Relaxed surfaces of Mg3B4O (R-3m)

Miller indices refer to the conventional cell with roughly a = 3.0 Å, c = 28.3 Å. A slab's termination, or an adsorbate's site, needn't be the most stable one. Unless it was free, the lattice is the bulk crystal's, which may come from another functional.

A (01-18) slab (20 B, 15 Mg and 5 O atoms), relaxed in r2SCAN:
40
Lattice="3.0439 0 0 0 11.8458 0 0 0 23.5361" pbc="T T F"
B 1.522 0.325 7.329
B 0 4.756 7.298
Mg 0 2.318 7.442
B 1.522 4.342 7.584
Mg 1.522 6.826 7.568
O 0 8.241 7.572
Mg 1.522 9.758 7.615
B 0 11.749 7.718
B 1.522 3.319 9.25
B 0 10.718 9.349
Mg 1.522 0.877 9.676
Mg 0 5.292 9.676
O 1.522 6.75 9.682
Mg 0 8.291 9.729
B 0 2.849 9.88
B 1.522 10.26 9.994
B 0 1.801 11.382
B 1.522 9.218 11.479
Mg 1.522 3.724 11.703
O 0 5.254 11.768
Mg 1.522 6.785 11.833
Mg 0 11.177 11.768
B 1.522 1.291 12.057
B 0 8.708 12.154
B 1.522 0.249 13.542
B 0 7.66 13.656
Mg 0 2.218 13.807
O 1.522 3.759 13.854
Mg 0 5.217 13.861
Mg 1.522 9.632 13.861
B 0 11.636 14.187
B 1.522 7.19 14.286
B 0 10.606 15.818
Mg 1.522 0.751 15.922
O 0 2.268 15.964
Mg 1.522 3.683 15.968
B 1.522 6.167 15.952
Mg 0 8.191 16.094
B 0 5.753 16.238
B 1.522 10.184 16.207

A (01-15) slab (40 B, 30 Mg and 10 O atoms), relaxed in r2SCAN:
80
Lattice="3.0439 0 0 0 20.9963 0 0 0 26.2906" pbc="T T F"
Mg 0 20.917 7.185
B 0 8.03 7.315
B 1.522 18.884 7.513
B 1.522 7.893 7.712
B 0 18.55 7.99
Mg 0 5.839 8.078
Mg 1.522 16.602 8.258
O 1.522 4.452 8.369
O 0 15.142 8.491
Mg 0 3.039 8.602
Mg 1.522 13.785 8.742
B 1.522 1.056 8.795
B 0 11.753 8.842
B 1.522 11.424 9.202
Mg 0 9.382 9.276
B 0 0.785 9.468
B 1.522 7.3 9.494
Mg 1.522 19.851 9.712
B 0 17.862 9.776
B 0 6.984 10.262
Mg 1.522 4.98 10.455
B 1.522 17.537 10.521
Mg 0 15.596 10.631
O 0 3.513 10.761
O 1.522 14.098 10.848
B 1.522 10.642 10.969
Mg 1.522 2.052 11.064
Mg 0 12.665 11.081
B 0 0.1 11.197
B 0 10.285 11.671
Mg 1.522 8.263 11.772
B 0 6.313 11.914
B 1.522 20.739 11.945
Mg 0 18.78 12.095
B 1.522 16.825 12.198
B 1.522 5.96 12.708
Mg 0 3.975 12.834
Mg 1.522 14.511 12.959
B 0 16.454 12.961
O 1.522 2.491 13.145
O 0 12.989 13.145
B 0 9.524 13.329
Mg 1.522 11.468 13.331
Mg 0 1.007 13.457
B 1.522 20.019 13.582
B 1.522 9.154 14.092
Mg 0 7.199 14.196
B 1.522 5.239 14.346
B 0 19.666 14.376
Mg 1.522 17.715 14.519
B 0 15.694 14.62
B 0 4.882 15.094
Mg 1.522 2.931 15.227
Mg 0 13.314 15.21
B 1.522 15.336 15.321
O 1.522 11.88 15.442
O 0 1.47 15.53
Mg 0 10.382 15.66
Mg 1.522 0.002 15.835
B 1.522 8.442 15.769
B 0 18.995 16.029
B 0 8.116 16.514
Mg 1.522 6.127 16.578
B 0 4.197 16.822
B 1.522 18.678 16.796
Mg 0 16.597 17.015
B 1.522 14.555 17.089
B 0 14.226 17.448
B 1.522 3.927 17.496
Mg 1.522 12.194 17.548
Mg 0 1.943 17.688
O 0 10.836 17.8
O 1.522 0.53 17.922
Mg 1.522 9.377 18.032
Mg 0 20.14 18.213
B 0 7.429 18.301
B 1.522 18.085 18.579
B 1.522 7.095 18.778
B 0 17.948 18.976
Mg 0 5.061 19.106

A (0 1 -1 11) slab (48 B, 36 Mg and 12 O atoms), relaxed in r2SCAN:
96
Lattice="6.0877 0 0 1.5219 13.5769 0 0 0 25.4273" pbc="T T F"
Mg 0.003 0.024 7.153
B 6.089 2.366 7.327
B 3.046 2.208 7.365
B 1.512 1.925 7.552
B 4.579 1.921 7.551
Mg 1.517 4.337 7.952
Mg 4.57 4.325 7.95
O 3.044 5.694 8.125
O 6.087 5.708 8.138
Mg 1.52 7.224 8.398
Mg 4.565 7.171 8.401
B 1.521 9.706 8.447
B 4.565 9.539 8.511
B 3.035 9.147 8.807
B 6.095 9.15 8.809
Mg 3.008 11.654 8.92
Mg 6.126 11.655 8.921
B 1.532 0.608 9.01
B 4.557 0.607 9.008
B 3.045 0.008 9.515
B 6.088 0.05 9.563
Mg 3.044 2.475 9.779
Mg 6.088 2.472 9.775
O 1.519 3.923 10.008
O 4.569 3.921 10.007
B 3.053 7.899 10.231
B 6.077 7.902 10.234
Mg 3.043 5.435 10.286
Mg 6.088 5.438 10.288
B 1.522 7.341 10.823
B 4.565 7.321 10.828
B 1.522 12.337 10.818
B 4.566 12.317 10.797
Mg 1.522 9.826 10.871
Mg 4.566 9.836 10.895
B 3.043 11.693 11.408
B 6.089 11.695 11.409
Mg 1.526 0.594 11.51
Mg 4.563 0.595 11.509
O 3.046 2.086 11.822
O 6.085 2.094 11.831
Mg 1.52 3.598 12.138
Mg 4.567 3.601 12.137
B 1.522 6.082 12.122
B 4.565 6.084 12.123
B 3.041 5.45 12.73
B 6.09 5.452 12.733
Mg 3.046 7.947 12.713
Mg 6.086 7.947 12.715
B 3.042 10.441 12.694
B 6.09 10.444 12.697
B 1.522 9.812 13.306
B 4.566 9.81 13.304
Mg 1.524 12.296 13.289
Mg 4.564 12.292 13.291
O 1.524 0.223 13.596
O 4.564 0.231 13.605
Mg 3.047 1.722 13.919
Mg 6.084 1.723 13.917
B 3.042 4.199 14.018
B 6.088 4.201 14.02
Mg 4.565 6.058 14.532
B 1.521 3.557 14.609
B 4.565 3.577 14.63
Mg 1.522 6.068 14.556
B 1.522 8.553 14.604
B 4.566 8.573 14.599
Mg 3.044 10.456 15.139
Mg 6.089 10.459 15.142
B 3.055 7.992 15.193
B 6.078 7.995 15.197
O 1.525 11.971 15.419
O 4.563 11.973 15.42
Mg 6.088 13.419 15.649
Mg 3.043 13.422 15.653
B 1.521 2.267 15.864
B 4.565 2.309 15.913
B 3.052 1.71 16.419
B 6.077 1.709 16.417
Mg 3.006 4.239 16.506
Mg 6.124 4.24 16.507
B 3.036 6.744 16.618
B 6.097 6.747 16.62
B 4.567 6.355 16.916
B 1.522 6.188 16.98
Mg 1.524 8.67 17.03
Mg 4.567 8.723 17.026
O 3.045 10.186 17.29
O 6.087 10.2 17.302
Mg 1.527 11.557 17.476
Mg 4.562 11.569 17.477
B 3.031 0.397 17.877
B 6.098 0.392 17.875
B 4.564 0.109 18.062
B 3.042 13.528 18.1
Mg 1.519 2.293 18.274

A (0001) slab (16 B, 12 Mg and 4 O atoms), relaxed in r2SCAN with the first 20 atoms held:
32
Lattice="3.0439 0 0 0 5.2721 0 0 0 33.3893" pbc="T T F"
B 0 0 11.399
B 1.522 0.879 11.414
B 1.522 2.636 11.399
B 0 3.515 11.414
Mg 0 1.757 13.168
Mg 1.522 4.393 13.168
B 0 0 14.922
B 1.522 0.879 14.937
B 1.522 2.636 14.922
B 0 3.515 14.937
Mg 0 1.757 16.695
Mg 1.522 4.393 16.695
O 0 0 17.935
O 1.522 2.636 17.935
Mg 1.522 0.879 19.176
Mg 0 3.515 19.176
B 0 0 20.949
B 0 1.757 20.934
B 1.522 2.636 20.949
B 1.522 4.393 20.934
Mg 0 5.146 7.41
O 1.522 0.774 8.318
O 0 3.62 8.551
Mg 0 1.838 9.353
Mg 1.522 4.36 9.62
Mg 1.522 0.88 22.717
Mg 0 3.518 22.727
B 1.522 2.645 24.444
B 0 1.815 24.469
B 1.522 4.389 24.477
B 0 5.227 24.485
Mg 1.522 0.899 26.036
